Relaxed structures: In0.5625Ga0.4375As/In0.6875Al0.3125As0.3125P0.6875 on InP(001)

Each layer is strained to the substrate's lattice, and an alloy is one quasirandom cell.

Bulk In0.6875Al0.3125As0.3125P0.6875, strained in its (001) plane (5 Al, 5 As, 11 In and 11 P atoms), relaxed in r2SCAN+rVV10:
32
Lattice="8.3226 0 0 0 8.3226 0 0 0 11.4468" pbc="T T T"
In 8.318 0.036 0.85
Al 0.049 4.13 0.809
In 4.122 4.174 0.771
Al 4.162 8.316 0.833
P 2.197 0.094 2.213
P 6.122 0.098 2.209
P 1.993 4.06 2.189
As 6.335 4.063 2.18
Al 6.218 2.048 3.586
Al 2.102 2.09 3.559
In 2.101 6.225 3.57
In 6.22 6.271 3.588
P 0 2.05 4.805
P 4.161 2.181 4.891
P 0.001 6.262 4.977
P 4.161 6.145 5.063
Al 4.205 4.13 6.325
In 8.28 4.123 6.337
In 0.003 0.031 6.38
In 4.158 0.037 6.365
As 2.196 4.164 7.743
P 6.122 4.162 7.744
P 2.079 8.32 7.827
P 6.244 8.321 7.832
In 6.219 2.1 9.245
In 2.101 2.056 9.273
In 6.184 6.226 9.301
In 2.138 6.271 9.328
As 4.166 1.964 10.83
As 8.32 2.182 10.79
As 8.322 6.148 10.852
P 4.165 6.363 10.886

A superlattice of the two layers (9 Al, 30 As, 11 Ga, 28 In and 18 P atoms), relaxed in r2SCAN:
96
Lattice="8.3226 0 0 0 8.3226 0 0 0 34.892" pbc="T T T"
Ga 4.172 4.13 0.722
In 8.3 4.113 0.683
In 4.164 0.025 0.768
In 8.31 0.034 0.792
As 2.16 4.202 2.148
As 6.153 4.124 2.217
As 2.082 8.251 2.344
As 6.231 0.025 2.393
Ga 2.093 6.165 3.646
Ga 6.223 6.18 3.644
Ga 6.219 2.136 3.714
In 2.092 2.133 3.757
As 4.162 6.141 5.042
As 8.315 6.132 5.021
As 4.276 2.174 5.204
As 8.2 2.181 5.176
Ga 4.198 4.207 6.575
Ga 8.28 4.205 6.57
In 4.198 8.272 6.593
In 8.277 8.274 6.594
As 2.081 4.171 7.892
As 6.237 4.271 8.014
As 2.087 0.007 8.11
As 6.226 8.216 8.23
In 6.224 2.147 9.601
In 2.109 2.158 9.595
In 2.106 6.181 9.586
Ga 6.227 6.177 9.588
As 8.218 6.196 11.008
As 0.006 2.112 11.145
As 4.276 6.128 11.101
As 4.168 2.203 11.239
In 4.214 8.28 12.636
In 8.277 8.267 12.601
Ga 4.211 4.217 12.669
In 8.29 4.207 12.698
As 2.2 4.299 14.101
As 2.067 8.188 14.125
As 6.139 4.184 14.233
As 6.266 8.31 14.277
In 2.104 2.081 15.515
Ga 6.227 2.092 15.6
Ga 2.107 6.246 15.621
Ga 6.23 6.239 15.664
As 4.238 1.966 17.023
As 8.257 2.188 16.991
As 0.023 6.149 17.02
As 4.153 6.361 17.053
Al 4.172 0.037 18.536
In 8.321 0.034 18.498
Al 0.039 4.136 18.474
In 4.134 4.14 18.464
P 2.191 0.11 19.897
P 6.139 0.099 19.905
P 1.985 4.052 19.867
As 6.344 4.072 19.884
Al 2.092 2.096 21.265
Al 6.23 2.052 21.295
In 2.102 6.226 21.259
In 6.222 6.276 21.301
P 0.002 2.053 22.533
P 4.162 2.183 22.603
P 0.009 6.265 22.692
P 4.156 6.147 22.775
In 0.007 0.031 24.115
In 4.157 0.039 24.097
Al 4.204 4.133 24.051
In 8.283 4.13 24.071
As 2.199 4.165 25.488
P 6.121 4.165 25.485
P 6.243 -0.001 25.576
P 2.081 8.321 25.576
In 2.1 2.058 27.032
In 6.216 2.103 27.002
In 6.182 6.228 27.059
In 2.135 6.271 27.089
As 4.163 1.964 28.6
As 8.318 2.185 28.562
As 8.318 6.146 28.627
P 4.163 6.36 28.657
Al 0.048 4.128 30.045
In 4.118 4.171 30.004
In 8.313 0.038 30.079
Al 4.161 8.315 30.06
P 2.198 0.09 31.449
P 1.989 4.061 31.439
As 6.331 4.055 31.425
P 6.114 0.098 31.452
Al 2.099 2.081 32.809
In 2.095 6.23 32.833
In 6.217 6.265 32.833
Al 6.209 2.045 32.851
P 0.001 2.03 34.062
P 4.147 2.17 34.168
P 8.311 6.274 34.244
P 4.166 6.141 34.329
